Relaxed structures from a DFT study of B on Si's site next to interstitial Cr in Si (Fd-3m)

They can include metastable forms and reference structures, such as a clean host or a free molecule. Learned potentials proposed many of the starting structures, and made any amorphous part.

A periodic cell (BCrSi255, net moment 5 μB), relaxed in DD-r2SCAN (8.5% exact exchange):
257
Lattice="-10.8755 10.8755 10.8755 10.8755 -10.8755 10.8755 10.8755 10.8755 -10.8755" pbc="T T T"
Si 9.516 9.515 -9.516
Si 8.157 10.876 -8.157
Si 6.797 9.515 -6.798
Si 12.234 9.513 -6.797
Si 5.45 5.446 -5.446
Si 10.875 5.436 -5.438
Si 8.16 8.159 -5.438
Si 5.442 10.876 -5.435
Si 4.117 4.102 -4.055
Si 14.951 4.091 -4.065
Si 6.804 6.801 -4.078
Si 12.235 6.796 -4.078
Si 4.079 9.516 -4.079
Si 9.52 9.517 -4.076
Si 6.805 12.234 -4.072
Si 5.45 2.711 -2.711
Si 10.875 2.719 -2.721
Si 16.315 2.723 -2.718
Si 8.159 5.437 -2.72
Si 13.596 5.459 -2.697
Si 5.44 8.158 -2.72
Si 10.878 8.155 -2.719
Si 2.718 10.874 -2.719
Si 8.17 10.877 -2.707
Si 5.434 13.594 -2.723
Si 14.955 1.36 -1.36
Si 6.804 4.079 -1.355
Si 12.235 4.079 -1.36
Si 4.081 6.798 -1.358
Si 9.518 6.795 -1.361
Si 6.801 9.516 -1.359
Si 12.235 9.508 -1.355
Si 4.079 12.234 -1.36
Si 6.793 14.954 -1.366
Si 0 0 0
Si 16.312 0 0
Si 2.718 2.718 0
Si 8.16 2.718 0.003
Si 13.596 2.721 0
Si 5.44 5.437 0.001
Si 10.878 5.437 -0.001
Si 2.718 8.157 0
Si 8.159 8.155 -0.002
Si 5.439 10.875 0.001
Si 2.718 13.597 -0.005
Si 8.148 13.586 -0.013
Si 0 16.309 0.003
Si 5.436 16.312 -0.002
Si 4.077 -1.358 1.359
Si 9.516 -1.36 1.359
Si 14.952 -1.36 1.361
Si 1.355 1.364 1.36
Si 6.797 1.359 1.359
Si 12.234 1.359 1.357
Si 17.673 1.36 1.358
Si 4.079 4.078 1.359
Si 9.52 4.08 1.36
Si 14.952 4.083 1.361
Si 1.358 6.796 1.358
Si 6.801 6.798 1.36
Si 12.235 6.802 1.352
Si 4.078 9.517 1.361
Si 9.526 9.51 1.354
Si 1.359 12.235 1.357
Si 6.799 12.233 1.363
Si -1.362 14.95 1.36
Si 4.078 14.953 1.359
Si 1.359 17.672 1.359
Si 5.437 -2.719 2.719
Si 10.876 -2.719 2.719
Si 2.716 0.002 2.719
Si 8.157 -0.001 2.719
Si 13.592 0 2.721
Si -0.008 2.727 2.718
Si 5.442 2.722 2.719
Si 10.878 2.719 2.719
Si 16.313 2.721 2.717
Si 2.718 5.437 2.718
Si 8.17 5.449 2.72
Si 13.594 5.446 2.718
Si -0.002 8.156 2.717
Si 5.439 8.157 2.718
Si 10.908 8.183 2.715
Si 2.718 10.878 2.721
Si 8.167 10.869 2.712
Si -0.001 13.592 2.719
Si 5.438 13.594 2.719
Si 2.719 16.313 2.719
Si -0.003 19.027 2.719
Si 4.079 -4.08 4.079
Si 9.52 -4.08 4.081
Si 6.798 -1.361 4.079
Si 12.23 -1.359 4.083
Si -1.359 1.359 4.079
Si 4.081 1.36 4.079
Si 9.517 1.359 4.078
Si 14.956 1.36 4.079
Si -4.078 4.079 4.078
Si 1.359 4.077 4.079
Si 6.805 4.084 4.078
Si 12.238 4.081 4.075
Si -1.361 6.796 4.078
Si 4.079 6.797 4.078
Si 9.54 6.816 4.074
Si 1.359 9.513 4.079
Si 6.799 9.519 4.077
Si -1.362 12.231 4.075
Si 4.077 12.239 4.083
Si 6.798 14.95 4.081
Si 1.359 14.953 4.078
Si -1.366 17.664 4.078
Si 5.439 -5.437 5.442
Si 2.72 -2.719 5.44
Si 8.156 -2.721 5.442
Si 13.594 -2.719 5.437
Si 0.002 0 5.438
Si 5.438 -0.002 5.44
Si 10.867 -0.001 5.446
Si -2.717 2.719 5.438
Si 2.718 2.716 5.438
Si 8.158 2.718 5.438
Si 13.594 2.719 5.435
Si -5.437 5.437 5.435
Si 0 5.436 5.438
Si 5.434 5.433 5.437
Si 10.878 5.44 5.435
Si 8.148 8.143 5.43
Si -2.719 8.155 5.435
Si 2.718 8.152 5.441
Si 10.864 10.776 5.449
Si -0.001 10.875 5.435
Si 5.438 10.876 5.437
Si -2.722 13.591 5.435
Si 2.72 13.602 5.446
Si 9.514 -6.796 6.799
Si 6.793 -4.075 6.804
Si 12.232 -4.08 6.793
Si 4.077 -1.358 6.802
Si 9.502 -1.358 6.811
Si 1.362 1.356 6.8
Si 6.798 1.359 6.798
Si 12.235 1.359 6.796
Si -1.357 4.075 6.799
Si 4.077 4.074 6.799
Si 9.518 4.08 6.794
Si 14.952 4.08 6.793
Si -4.077 6.795 6.795
Si 1.36 6.789 6.803
Si 6.793 6.79 6.798
Si 12.239 6.816 6.773
Si -1.362 9.517 6.793
Si 4.078 9.515 6.797
Si 9.492 9.477 6.821
Si -4.098 12.231 6.772
Si 1.359 12.234 6.796
Si 6.798 12.237 6.793
Si -1.361 14.951 6.794
Si 13.593 5.449 8.143
Si -2.731 10.877 8.143
Si 8.154 -5.436 8.159
Si 13.588 -5.435 8.159
Si 5.433 -2.715 8.168
Si 10.871 -2.721 8.157
Si 2.719 -0.001 8.165
Si 8.135 -0.002 8.178
Si 0.003 2.716 8.159
Si 5.438 2.716 8.156
Si 10.875 2.718 8.155
Si -2.718 5.437 8.154
Si 2.717 5.424 8.168
Si 8.157 5.435 8.156
Si 10.883 8.143 8.165
Si -5.436 8.155 8.154
Si 0 8.159 8.152
Si 5.436 8.154 8.156
Si 2.719 10.876 8.156
Si 8.154 10.881 8.159
Si 9.519 -9.514 9.515
Si 6.793 -6.79 9.52
Si 12.232 -6.801 9.514
Si 9.509 -4.075 9.52
Si 12.233 -1.361 9.515
Si -1.335 1.355 9.535
Si 4.086 1.358 9.521
Si 9.515 1.359 9.515
Si 1.363 4.053 9.535
Si 6.799 4.075 9.514
Si 12.235 4.084 9.508
Si -6.798 6.798 9.512
Si -1.36 6.801 9.509
Si 4.078 6.793 9.517
Si 9.515 6.79 9.52
Si -9.515 9.519 9.514
Si -4.08 9.516 9.512
Si 1.359 9.515 9.516
Si 6.796 9.513 9.517
Si -6.801 12.233 9.514
Si -1.366 12.234 9.508
Si 4.07 -4.043 9.552
Si 6.761 -1.351 9.552
Si 8.156 -8.152 10.874
Si 5.433 -5.427 10.88
Si 10.871 -5.437 10.874
Si 2.726 -2.663 10.932
Si 8.145 -2.715 10.88
Si 0.033 -0.004 10.902
Si 5.381 -0.007 10.932
Si 10.873 -0.002 10.875
Si 2.722 2.686 10.902
Si 8.157 2.716 10.875
Si 0.008 5.446 10.862
Si 5.439 5.434 10.874
Si -8.156 8.157 10.874
Si -2.719 8.158 10.873
Si 2.719 8.155 10.876
Si 8.157 8.154 10.877
Si -5.439 10.875 10.874
Si -0.003 10.876 10.871
Si 9.502 -6.784 12.237
Si 6.761 -4.043 12.243
Si 9.511 -1.358 12.236
Si 6.792 1.358 12.227
Si -1.383 4.102 12.196
Si 4.084 4.068 12.229
Si -4.08 6.798 12.232
Si 1.361 6.795 12.238
Si 6.796 6.793 12.235
Si 1.503 1.215 12.294
Si 3.922 -1.203 12.391
Si -0.011 2.729 13.496
Si 8.135 -5.416 13.593
Si 5.381 -2.663 13.587
B 2.729 -0.011 13.584
Si 8.148 -0.001 13.594
Si 5.411 2.686 13.59
Si -2.722 5.44 13.6
Si 2.725 5.426 13.588
Si 8.144 5.424 13.596
Si 5.437 8.155 13.594
Si 1.503 -1.3 14.81
Si 4.018 1.215 14.81
Cr 1.434 1.284 14.879
Si -1.349 1.353 14.948
Si 1.365 4.067 14.948
Si 6.778 4.053 14.95
Si 4.086 -4.074 14.953
Si 6.792 -1.367 14.953
Si 4.075 6.795 14.952
Si 2.722 -2.693 16.28
Si 5.411 -0.004 16.28
Si -2.707 2.716 16.311
Si 2.817 2.729 16.324
Si 0.002 5.426 16.311
Si 4.084 -1.366 17.663
Si 1.365 1.353 17.662
Si 2.725 -0.007 19.021
Si 0.002 2.716 19.02

A periodic cell (BCrSi255, charge +1, net moment 4 μB), relaxed in r2SCAN:
257
Lattice="-10.8885 10.8885 10.8885 10.8885 -10.8885 10.8885 10.8885 10.8885 -10.8885" pbc="T T T"
Si 9.527 9.526 -9.525
Si 12.249 9.525 -6.805
Si 9.525 12.249 -6.805
Si 5.461 5.454 -5.455
Si 8.17 8.169 -5.446
Si 5.446 10.887 -5.443
Si 4.129 4.113 -4.055
Si 14.967 4.097 -4.068
Si 6.813 6.811 -4.081
Si 12.25 6.805 -4.083
Si 9.53 9.529 -4.084
Si 6.81 12.249 -4.08
Si 10.889 2.723 -2.721
Si 16.331 2.728 -2.72
Si 8.169 5.442 -2.725
Si 13.611 5.468 -2.699
Si 5.444 8.167 -2.725
Si 10.888 8.165 -2.726
Si 8.177 10.889 -2.715
Si 5.441 13.61 -2.727
Si 4.081 1.361 -1.357
Si 14.971 1.362 -1.36
Si 1.359 4.077 -1.36
Si 6.812 4.085 -1.356
Si 12.25 4.087 -1.359
Si 4.088 6.806 -1.36
Si 9.529 6.803 -1.365
Si 6.806 9.529 -1.364
Si 12.25 9.52 -1.362
Si 4.082 12.249 -1.364
Si 6.8 14.974 -1.369
Si 0 0 0.004
Si 5.446 -0.001 0.002
Si 16.332 0.001 0.001
Si 2.721 2.721 0.004
Si 8.171 2.721 0.003
Si 13.611 2.725 0.002
Si 5.445 5.442 0.001
Si 10.889 5.448 0.001
Si 2.72 8.165 -0.001
Si 8.162 8.161 -0.009
Si 5.442 10.887 -0.002
Si 2.721 13.615 -0.008
Si 8.155 13.597 -0.016
Si 0.001 16.331 0.001
Si 5.443 16.33 -0.001
Si 9.526 9.523 1.344
Si 4.083 -1.36 1.363
Si 9.529 -1.363 1.362
Si 14.969 -1.362 1.363
Si 1.356 1.366 1.365
Si 6.808 1.361 1.362
Si 12.249 1.361 1.359
Si 17.693 1.362 1.361
Si 4.084 4.083 1.363
Si 9.532 4.087 1.363
Si 14.969 4.089 1.363
Si 1.36 6.803 1.359
Si 6.807 6.806 1.36
Si 12.252 6.816 1.356
Si 4.081 9.529 1.361
Si 1.361 12.25 1.354
Si 6.801 12.25 1.363
Si -1.361 14.968 1.361
Si 4.081 14.971 1.36
Si 1.361 17.693 1.361
Si 5.445 -2.723 2.723
Si 10.891 -2.726 2.725
Si 2.721 0.003 2.724
Si 8.169 -0.002 2.724
Si 13.608 0 2.725
Si 19.052 -0.001 2.722
Si -0.01 2.73 2.722
Si 5.451 2.726 2.723
Si 10.89 2.723 2.723
Si 16.331 2.725 2.722
Si 2.721 5.443 2.722
Si 8.182 5.46 2.722
Si 13.609 5.455 2.723
Si -0.001 8.166 2.72
Si 5.443 8.166 2.719
Si 10.914 8.205 2.709
Si 2.72 10.891 2.723
Si 8.168 10.876 2.708
Si 0.001 13.608 2.72
Si 5.44 13.61 2.723
Si 2.722 16.332 2.723
Si -0.003 19.05 2.723
Si 4.085 -4.086 4.084
Si 6.81 -1.367 4.084
Si 12.244 -1.361 4.088
Si 17.691 -1.365 4.083
Si 4.089 1.361 4.083
Si 9.529 1.361 4.083
Si 14.973 1.361 4.084
Si 1.361 4.081 4.083
Si 6.816 4.092 4.083
Si 12.253 4.086 4.08
Si -1.361 6.805 4.082
Si 4.083 6.805 4.083
Si 9.554 6.831 4.081
Si -4.083 9.52 4.082
Si 1.36 9.525 4.083
Si 6.802 9.53 4.082
Si -1.36 12.247 4.079
Si 9.528 12.241 4.069
Si 4.079 12.254 4.088
Si 1.361 14.97 4.083
Si 6.804 14.966 4.085
Si -1.367 17.685 4.083
Si 2.724 -2.723 5.445
Si 13.608 -2.726 5.441
Si 0.001 0.001 5.443
Si 5.448 -0.004 5.445
Si -2.724 2.723 5.443
Si 2.724 2.72 5.443
Si 8.169 2.723 5.444
Si 13.61 2.723 5.442
Si -5.445 5.448 5.443
Si 0 5.442 5.443
Si 5.443 5.442 5.443
Si 10.894 5.45 5.439
Si -2.719 8.165 5.444
Si 2.721 8.162 5.447
Si 8.158 8.158 5.434
Si 0.001 10.889 5.443
Si 5.44 10.888 5.443
Si -2.72 13.608 5.441
Si 0.001 16.331 5.444
Si 5.445 -5.445 5.451
Si 8.169 -2.73 5.451
Si 10.879 -0.001 5.453
Si 10.881 10.805 5.452
Si 2.722 13.619 5.454
Si 9.518 -6.811 6.815
Si 6.8 -4.081 6.813
Si 12.249 -4.094 6.796
Si 4.083 -1.361 6.808
Si 9.514 -1.362 6.819
Si 14.97 -1.363 6.803
Si 1.364 1.358 6.804
Si 6.807 1.36 6.805
Si 12.249 1.361 6.804
Si -1.359 4.081 6.804
Si 4.083 4.08 6.805
Si 9.531 4.087 6.801
Si 14.969 4.087 6.801
Si -4.079 6.803 6.803
Si 1.361 6.797 6.81
Si 6.802 6.8 6.807
Si 12.251 6.831 6.779
Si -6.789 9.523 6.807
Si -1.361 9.529 6.802
Si 4.081 9.526 6.806
Si 9.5 9.494 6.832
Si -4.095 12.248 6.783
Si 1.361 12.249 6.807
Si 6.8 12.249 6.803
Si -1.36 14.969 6.803
Si 8.159 -5.442 8.173
Si 13.603 -5.443 8.172
Si 5.439 -2.717 8.177
Si 10.882 -2.73 8.164
Si 2.721 -0.001 8.169
Si 8.143 -0.002 8.189
Si 13.609 -0.002 8.164
Si 0.003 2.719 8.164
Si 5.446 2.72 8.164
Si 10.889 2.723 8.163
Si -2.72 5.442 8.163
Si 2.723 5.431 8.175
Si 8.169 5.442 8.163
Si 13.611 5.46 8.151
Si -5.436 8.161 8.17
Si 0.002 8.169 8.163
Si 5.443 8.166 8.165
Si 10.898 8.158 8.175
Si -8.153 10.876 8.165
Si -2.73 10.889 8.155
Si 2.722 10.887 8.169
Si 8.16 10.9 8.173
Si -5.429 13.597 8.177
Si 9.53 -9.528 9.532
Si 6.799 -6.8 9.534
Si 9.519 -4.081 9.532
Si 12.249 -1.367 9.522
Si -1.339 1.36 9.539
Si 4.089 1.357 9.527
Si 9.527 1.36 9.525
Si 1.363 4.06 9.54
Si 6.809 4.079 9.523
Si 12.249 4.092 9.516
Si -6.805 6.806 9.526
Si -1.363 6.811 9.519
Si 4.084 6.802 9.526
Si 9.525 6.8 9.53
Si -9.526 9.53 9.531
Si -4.081 9.529 9.527
Si 1.361 9.524 9.53
Si 6.803 9.523 9.529
Si -1.365 12.249 9.522
Si 4.076 -4.046 9.564
Si 6.767 -1.355 9.565
Si 8.164 -8.161 10.89
Si 5.438 -5.432 10.895
Si 10.882 -5.445 10.888
Si 2.726 -2.662 10.943
Si 8.155 -2.717 10.894
Si 0.024 -0.008 10.905
Si 5.387 0 10.945
Si 10.887 -0.004 10.885
Si 2.73 2.695 10.907
Si 8.169 2.72 10.886
Si 5.452 5.444 10.88
Si 0.01 5.454 10.871
Si -8.164 8.166 10.89
Si -2.72 8.167 10.888
Si 2.725 8.161 10.891
Si 8.168 8.166 10.889
Si -0.002 10.887 10.886
Si 9.525 -1.361 12.25
Si 6.805 1.357 12.244
Si -1.389 4.113 12.203
Si 4.099 4.071 12.234
Si -4.085 6.806 12.245
Si 6.806 6.802 12.249
Si 9.512 -6.791 12.254
Si 6.768 -4.046 12.256
Si 1.497 1.221 12.293
Si 1.362 6.798 12.255
Si 3.922 -1.202 12.41
Si -0.025 2.717 13.503
Si 8.143 -5.42 13.61
Si 5.389 -2.662 13.606
B 2.73 0.024 13.602
Si 8.163 -0.001 13.611
Si 5.425 2.695 13.602
Si -2.728 5.445 13.618
Si 2.736 5.421 13.597
Si 8.157 5.431 13.61
Si 5.441 8.161 13.607
Si 1.49 -1.287 14.843
Si 4.039 1.22 14.835
Cr 1.454 1.308 14.878
Si 6.802 -6.801 14.971
Si 4.088 -4.073 14.968
Si 1.372 4.05 14.96
Si 6.792 4.06 14.969
Si -1.352 6.795 14.972
Si 4.078 6.798 14.97
Si 2.735 -2.683 16.307
Si 5.427 -0.008 16.309
Si -2.716 2.717 16.334
Si -0.003 5.413 16.335
Si 2.829 2.717 16.357
Si 1.374 1.352 17.694
Si -0.002 2.717 19.049

A periodic cell (BCrSi255, net moment 5 μB), relaxed in r2SCAN:
257
Lattice="-10.8885 10.8885 10.8885 10.8885 -10.8885 10.8885 10.8885 10.8885 -10.8885" pbc="T T T"
Si 9.527 9.526 -9.528
Si 8.166 10.888 -8.167
Si 6.805 9.526 -6.806
Si 12.249 9.524 -6.805
Si 5.456 5.451 -5.452
Si 10.888 5.442 -5.444
Si 8.17 8.169 -5.445
Si 5.449 10.889 -5.441
Si 4.12 4.105 -4.061
Si 14.969 4.097 -4.07
Si 6.811 6.809 -4.083
Si 12.249 6.804 -4.082
Si 4.084 9.527 -4.084
Si 9.531 9.528 -4.081
Si 6.813 12.249 -4.077
Si 5.456 2.714 -2.715
Si 10.888 2.722 -2.724
Si 16.334 2.726 -2.722
Si 8.169 5.443 -2.723
Si 13.612 5.466 -2.7
Si 5.446 8.167 -2.723
Si 10.891 8.165 -2.722
Si 2.722 10.887 -2.722
Si 8.18 10.89 -2.71
Si 5.441 13.61 -2.726
Si 14.973 1.362 -1.362
Si 6.811 4.084 -1.357
Si 12.249 4.084 -1.362
Si 4.086 6.806 -1.36
Si 9.53 6.803 -1.363
Si 6.809 9.527 -1.36
Si 12.25 9.52 -1.356
Si 4.084 12.249 -1.361
Si 6.801 14.972 -1.367
Si 0 0 0
Si 16.332 0 0
Si 2.721 2.721 0
Si 8.17 2.721 0.003
Si 13.612 2.724 0
Si 5.446 5.443 0.001
Si 10.891 5.444 -0.001
Si 2.722 8.166 0
Si 8.169 8.164 -0.002
Si 5.446 10.888 0.001
Si 2.721 13.613 -0.005
Si 8.159 13.602 -0.012
Si 0 16.329 0.003
Si 5.443 16.332 -0.002
Si 4.081 -1.36 1.361
Si 9.528 -1.362 1.36
Si 14.97 -1.362 1.362
Si 1.356 1.365 1.362
Si 6.805 1.36 1.36
Si 12.249 1.361 1.358
Si 17.695 1.362 1.359
Si 4.084 4.083 1.361
Si 9.531 4.085 1.362
Si 14.97 4.088 1.362
Si 1.36 6.804 1.359
Si 6.809 6.806 1.361
Si 12.25 6.81 1.354
Si 4.083 9.529 1.362
Si 9.537 9.521 1.355
Si 1.36 12.25 1.358
Si 6.808 12.248 1.365
Si -1.363 14.968 1.362
Si 4.083 14.971 1.36
Si 1.361 17.693 1.36
Si 5.444 -2.722 2.722
Si 10.889 -2.723 2.723
Si 2.72 0.002 2.722
Si 8.166 -0.001 2.722
Si 13.608 0 2.724
Si -0.008 2.73 2.721
Si 5.449 2.725 2.722
Si 10.89 2.722 2.722
Si 16.333 2.724 2.72
Si 2.722 5.444 2.721
Si 8.18 5.456 2.724
Si 13.611 5.452 2.722
Si -0.002 8.166 2.72
Si 5.446 8.167 2.722
Si 10.921 8.194 2.719
Si 2.721 10.89 2.724
Si 8.179 10.882 2.716
Si -0.001 13.608 2.722
Si 5.444 13.61 2.723
Si 2.723 16.332 2.722
Si -0.003 19.05 2.723
Si 4.084 -4.085 4.084
Si 9.531 -4.086 4.085
Si 6.806 -1.363 4.084
Si 12.245 -1.361 4.088
Si -1.36 1.36 4.083
Si 4.086 1.361 4.083
Si 9.528 1.361 4.083
Si 14.974 1.361 4.084
Si -4.083 4.084 4.083
Si 1.361 4.082 4.083
Si 6.813 4.089 4.083
Si 12.253 4.086 4.08
Si -1.362 6.804 4.083
Si 4.084 6.805 4.083
Si 9.552 6.825 4.079
Si 1.36 9.524 4.084
Si 6.808 9.531 4.081
Si -1.364 12.246 4.08
Si 4.082 12.254 4.088
Si 1.36 14.97 4.083
Si 6.807 14.967 4.085
Si -1.368 17.685 4.082
Si 5.446 -5.444 5.449
Si 2.723 -2.723 5.446
Si 8.166 -2.725 5.449
Si 13.61 -2.723 5.444
Si 0.002 0 5.445
Si 5.444 -0.002 5.446
Si -2.721 2.722 5.444
Si 2.722 2.719 5.445
Si 8.168 2.722 5.444
Si 13.61 2.722 5.442
Si 0 5.442 5.444
Si 5.441 5.44 5.444
Si 10.891 5.447 5.441
Si -2.722 8.165 5.442
Si 2.721 8.161 5.447
Si 8.158 8.154 5.436
Si -0.001 10.888 5.442
Si 5.444 10.889 5.444
Si -2.725 13.607 5.441
Si 10.88 -0.001 5.452
Si 10.879 10.791 5.453
Si 2.723 13.618 5.452
Si 9.526 -6.804 6.807
Si 6.801 -4.08 6.812
Si 12.247 -4.086 6.801
Si 4.082 -1.36 6.81
Si 9.513 -1.359 6.819
Si 1.364 1.357 6.808
Si 6.806 1.361 6.806
Si 12.25 1.361 6.804
Si -1.359 4.08 6.807
Si 4.082 4.079 6.807
Si 9.53 4.085 6.802
Si 14.97 4.085 6.802
Si -4.082 6.803 6.803
Si 1.361 6.797 6.812
Si 6.801 6.799 6.806
Si 12.253 6.825 6.78
Si -1.363 9.528 6.802
Si 4.083 9.526 6.805
Si 9.505 9.49 6.827
Si -4.103 12.245 6.78
Si 1.36 12.249 6.804
Si 6.807 12.252 6.801
Si -1.363 14.969 6.802
Si 8.164 -5.442 8.168
Si 13.604 -5.442 8.168
Si 5.439 -2.718 8.178
Si 10.884 -2.725 8.167
Si 2.722 -0.001 8.175
Si 8.144 -0.002 8.188
Si 0.003 2.719 8.169
Si 5.445 2.719 8.166
Si 10.888 2.722 8.165
Si -2.721 5.443 8.164
Si 2.72 5.43 8.179
Si 8.167 5.441 8.165
Si 13.609 5.456 8.152
Si -5.443 8.164 8.163
Si 0 8.169 8.163
Si 5.443 8.164 8.166
Si 10.896 8.154 8.174
Si -2.735 10.89 8.152
Si 2.722 10.888 8.166
Si 8.164 10.894 8.168
Si 9.531 -9.525 9.525
Si 6.801 -6.798 9.531
Si 12.247 -6.81 9.525
Si 9.52 -4.08 9.531
Si 12.248 -1.363 9.526
Si -1.336 1.357 9.547
Si 4.09 1.36 9.533
Si 9.526 1.361 9.527
Si 1.365 4.058 9.547
Si 6.807 4.08 9.526
Si 12.25 4.089 9.519
Si -6.806 6.806 9.524
Si -1.362 6.809 9.521
Si 4.083 6.801 9.528
Si 9.526 6.799 9.531
Si -9.526 9.531 9.524
Si -4.084 9.527 9.524
Si 1.361 9.526 9.527
Si 6.804 9.524 9.528
Si -6.809 12.248 9.524
Si -1.368 12.249 9.519
Si 4.074 -4.047 9.564
Si 6.769 -1.353 9.564
Si 8.166 -8.162 10.886
Si 5.439 -5.433 10.893
Si 10.884 -5.444 10.886
Si 2.729 -2.665 10.946
Si 8.154 -2.718 10.893
Si 0.033 -0.004 10.917
Si 5.386 -0.007 10.946
Si 10.886 -0.002 10.888
Si 2.725 2.688 10.917
Si 8.166 2.719 10.888
Si 5.446 5.441 10.887
Si 0.008 5.451 10.876
Si -8.166 8.167 10.886
Si -2.722 8.167 10.886
Si 2.722 8.164 10.889
Si 8.167 8.164 10.89
Si -5.445 10.888 10.886
Si -0.003 10.889 10.884
Si 6.8 1.36 12.242
Si -1.383 4.105 12.212
Si 4.089 4.073 12.244
Si -4.084 6.806 12.246
Si 6.804 6.801 12.25
Si 9.513 -6.792 12.252
Si 6.769 -4.047 12.258
Si 9.522 -1.36 12.251
Si 1.505 1.216 12.312
Si 1.362 6.802 12.253
Si 3.924 -1.202 12.408
Si -0.009 2.73 13.514
Si 8.144 -5.423 13.609
Si 5.386 -2.665 13.604
B 2.73 -0.008 13.603
Si 8.158 -0.001 13.61
Si 5.416 2.689 13.607
Si -2.724 5.446 13.616
Si 2.728 5.431 13.605
Si 8.154 5.43 13.612
Si 5.443 8.164 13.61
Si 1.505 -1.299 14.827
Si 4.02 1.216 14.827
Cr 1.439 1.283 14.894
Si 4.09 -4.078 14.971
Si 6.8 -1.368 14.971
Si -1.347 1.354 14.965
Si 1.367 4.068 14.965
Si 6.785 4.058 14.968
Si 4.079 6.802 14.97
Si 5.444 -5.445 16.33
Si 2.725 -2.694 16.299
Si 5.416 -0.004 16.299
Si -2.709 2.719 16.329
Si 2.819 2.731 16.341
Si 0.003 5.43 16.329
Si 4.089 -1.367 17.684
Si 1.367 1.354 17.679
Si 2.728 -0.006 19.042
Si 0.003 2.719 19.041
